Relaxed crystal structures

Li4Mn3V(PO4)4 (Pm), relaxed in r2SCAN+U:
{"group": "Pm", "cell": {"a": 4.721, "b": 6.085, "c": 10.415, "beta": 89.95}, "sites": [["Li", "2c", 0, 0.2485, 0], ["Li", "2c", 0.4992, 0.2521, 0.4983], ["Mn", "1a", 0.0286, 0, 0.7187], ["Mn", "1a", 0.4699, 0, 0.2219], ["Mn", "1b", 0.527, 0.5, 0.78], ["V", "1b", 0.9753, 0.5, 0.2766], ["P", "1a", 0.5894, 0, 0.9101], ["P", "1a", 0.9068, 0, 0.4101], ["P", "1b", 0.0881, 0.5, 0.5892], ["P", "1b", 0.4074, 0.5, 0.0936], ["O", "1a", 0.2296, 0, 0.4065], ["O", "1a", 0.2664, 0, 0.9064], ["O", "1a", 0.7116, 0, 0.0474], ["O", "1a", 0.783, 0, 0.5472], ["O", "1b", 0.2099, 0.5, 0.4518], ["O", "1b", 0.2871, 0.5, 0.9562], ["O", "1b", 0.73, 0.5, 0.0978], ["O", "1b", 0.7656, 0.5, 0.5945], ["O", "2c", 0.222, 0.2989, 0.6592], ["O", "2c", 0.2712, 0.2988, 0.1633], ["O", "2c", 0.7223, 0.2017, 0.8407], ["O", "2c", 0.7741, 0.2024, 0.341]]}

Li6MnV2O6 (P-3m1), relaxed in r2SCAN+U:
{"group": "P-3m1", "cell": {"a": 3.133, "c": 15.667}, "sites": [["Mn", "1a", 0, 0, 0], ["V", "2c", 0, 0, 0.3347], ["O", "2d", "1/3", "2/3", 0.0843], ["O", "2d", "2/3", "1/3", 0.2544], ["O", "2d", "1/3", "2/3", 0.415], ["Li", "2d", "2/3", "1/3", 0.1255], ["Li", "2d", "1/3", "2/3", 0.2135], ["Li", "2d", "2/3", "1/3", 0.456]]}

MnVO2 (R-3m), relaxed in r2SCAN+U:
{"group": "R-3m", "cell": {"a": 3.105, "c": 15.089}, "sites": [["Mn", "3a", 0, 0, 0], ["V", "3b", 0, 0, 0.5], ["O", "6c", 0, 0, 0.2479]]}

Li10MnO6 (Pc), relaxed in r2SCAN+U:
{"group": "Pc", "cell": {"a": 15.761, "b": 3.308, "c": 5.736, "beta": 90.02}, "sites": [["Li", "2a", 0, 0.2352, 0], ["Li", "2a", 0.0801, 0.2555, 0.6665], ["Li", "2a", 0.1641, 0.2495, 0.3333], ["Li", "2a", 0.2463, 0.2502, 0.0001], ["Li", "2a", 0.3297, 0.2499, 0.6669], ["Li", "2a", 0.4122, 0.25, 0.3338], ["Li", "2a", 0.4956, 0.2502, 0.0006], ["Li", "2a", 0.578, 0.2495, 0.6674], ["Li", "2a", 0.6614, 0.2532, 0.3342], ["Li", "2a", 0.7446, 0.2399, 0.0009], ["Mn", "2a", 0.8847, 0.2843, 0.3324], ["O", "2a", 0.0364, 0.2563, 0.3331], ["O", "2a", 0.2021, 0.2499, 0.6667], ["O", "2a", 0.3679, 0.2501, 0.0003], ["O", "2a", 0.5338, 0.25, 0.334], ["O", "2a", 0.7002, 0.253, 0.6677], ["O", "2a", 0.8746, 0.2201, 0.9997]]}

Li10MnO6 (Pnma), relaxed in r2SCAN+U:
{"group": "Pnma", "cell": {"a": 31.89, "b": 3.254, "c": 5.766}, "sites": [["O", "4c", 0.0002, 0.25, 0.2486], ["Li", "4c", 0.0203, 0.25, 0.5859], ["Li", "4c", 0.0614, 0.25, 0.2515], ["O", "4c", 0.0812, 0.25, 0.5863], ["Li", "4c", 0.1035, 0.25, 0.9267], ["Li", "4c", 0.1406, 0.25, 0.5866], ["O", "4c", 0.1666, 0.25, 0.9089], ["Li", "4c", 0.191, 0.25, 0.3262], ["O", "4c", 0.251, 0.25, 0.2679], ["Mn", "4c", 0.2326, 0.25, 0.9407], ["Li", "4c", 0.3151, 0.25, 0.2247], ["O", "4c", 0.3377, 0.25, 0.9259], ["Li", "4c", 0.3519, 0.25, 0.5946], ["Li", "4c", 0.3982, 0.25, 0.9143], ["O", "4c", 0.4171, 0.25, 0.585], ["Li", "4c", 0.4382, 0.25, 0.252], ["Li", "4c", 0.4793, 0.25, 0.5825]]}

Li10MnVO7 (P3m1), relaxed in r2SCAN+U:
{"group": "P3m1", "cell": {"a": 3.18, "c": 18.364}, "sites": [["V", "1a", 0, 0, -0.0002], ["O", "1b", "1/3", "2/3", 0.0671], ["Li", "1c", "2/3", "1/3", 0.1022], ["Li", "1b", "1/3", "2/3", 0.1756], ["O", "1c", "2/3", "1/3", 0.2116], ["Li", "1a", 0, 0, 0.2477], ["Li", "1c", "2/3", "1/3", 0.321], ["O", "1a", 0, 0, 0.3563], ["Mn", "1b", "1/3", "2/3", 0.4272], ["O", "1c", "2/3", "1/3", 0.4982], ["Li", "1a", 0, 0, 0.5335], ["Li", "1c", "2/3", "1/3", 0.6068], ["O", "1a", 0, 0, 0.6428], ["Li", "1b", "1/3", "2/3", 0.6792], ["Li", "1a", 0, 0, 0.7516], ["O", "1b", "1/3", "2/3", 0.788], ["Li", "1c", "2/3", "1/3", 0.824], ["Li", "1b", "1/3", "2/3", 0.8974], ["O", "1c", "2/3", "1/3", 0.9325]]}

Li6MnO4 (Pnma), relaxed in r2SCAN+U:
{"group": "Pnma", "cell": {"a": 21.261, "b": 3.252, "c": 5.874}, "sites": [["O", "4c", 0.9971, 0.25, 0.2499], ["Li", "4c", 0.0317, 0.25, 0.5925], ["Li", "4c", 0.0866, 0.25, 0.2547], ["O", "4c", 0.1259, 0.25, 0.5722], ["Li", "4c", 0.1626, 0.25, 0.9984], ["O", "4c", 0.2516, 0.25, 0.9346], ["Mn", "4c", 0.2245, 0.25, 0.6109], ["Li", "4c", 0.3467, 0.25, 0.8916], ["O", "4c", 0.3804, 0.25, 0.5941], ["Li", "4c", 0.4014, 0.25, 0.2602], ["Li", "4c", 0.4703, 0.25, 0.5793]]}

Li12MnO7 (Pnma), relaxed in r2SCAN+U:
{"group": "Pnma", "cell": {"a": 37.186, "b": 3.252, "c": 5.739}, "sites": [["Li", "4c", 0.0176, 0.25, 0.0839], ["O", "4c", 0.0353, 0.25, 0.4171], ["Li", "4c", 0.0527, 0.25, 0.753], ["Li", "4c", 0.0879, 0.25, 0.4188], ["O", "4c", 0.105, 0.25, 0.7535], ["Li", "4c", 0.124, 0.25, 0.0933], ["Li", "4c", 0.156, 0.25, 0.7531], ["O", "4c", 0.1783, 0.25, 0.076], ["Li", "4c", 0.1992, 0.25, 0.4918], ["O", "4c", 0.2508, 0.25, 0.4348], ["Mn", "4c", 0.235, 0.25, 0.1066], ["Li", "4c", 0.306, 0.25, 0.3913], ["O", "4c", 0.3254, 0.25, 0.0923], ["Li", "4c", 0.3377, 0.25, 0.7612], ["Li", "4c", 0.3773, 0.25, 0.0813], ["O", "4c", 0.3936, 0.25, 0.7521], ["Li", "4c", 0.4117, 0.25, 0.4193], ["Li", "4c", 0.4471, 0.25, 0.7502], ["O", "4c", 0.4648, 0.25, 0.4182], ["Li", "4c", 0.4823, 0.25, 0.0835]]}

Li12MnO7 (C2), relaxed in r2SCAN+U:
{"group": "C2", "cell": {"a": 10.404, "b": 4.602, "c": 7.325, "beta": 98.45}, "sites": [["Mn", "2a", 0, -0.0062, 0], ["Li", "4c", 0.2276, -0.0088, 0.1545], ["Li", "4c", 0.196, 0.4889, 0.1363], ["Li", "4c", 0.0823, -0.004, 0.699], ["Li", "4c", 0.0576, 0.4904, 0.7368], ["Li", "4c", 0.1428, 0.0162, 0.4257], ["Li", "4c", 0.1433, 0.5123, 0.4427], ["O", "4c", 0.1525, 0.2238, 0.9233], ["O", "4c", 0.0753, 0.7651, 0.2303], ["O", "4c", 0.282, 0.2541, 0.3562], ["O", "2b", 0, 0.2569, 0.5]]}

Li6MnO4 (P-42m), relaxed in r2SCAN+U:
{"group": "P-42m", "cell": {"a": 4.726, "c": 4.551}, "sites": [["Mn", "1a", 0, 0, 0], ["Li", "2e", 0.5, 0, 0], ["Li", "2f", 0.5, 0, 0.5], ["Li", "1d", 0.5, 0.5, 0], ["Li", "1b", 0.5, 0.5, 0.5], ["O", "4n", 0.2639, 0.2639, 0.2359]]}

Li12MnO7 (R-3m), relaxed in r2SCAN+U:
{"group": "R-3m", "cell": {"a": 3.214, "c": 55.372}, "sites": [["Mn", "3a", 0, 0, 0], ["O", "6c", 0, 0, 0.3566], ["O", "6c", 0, 0, 0.7377], ["O", "6c", 0, 0, 0.1188], ["O", "3b", 0, 0, 0.5], ["Li", "6c", 0, 0, 0.7016], ["Li", "6c", 0, 0, 0.3925], ["Li", "6c", 0, 0, 0.083], ["Li", "6c", 0, 0, 0.7735], ["Li", "6c", 0, 0, 0.4641], ["Li", "6c", 0, 0, 0.1547]]}
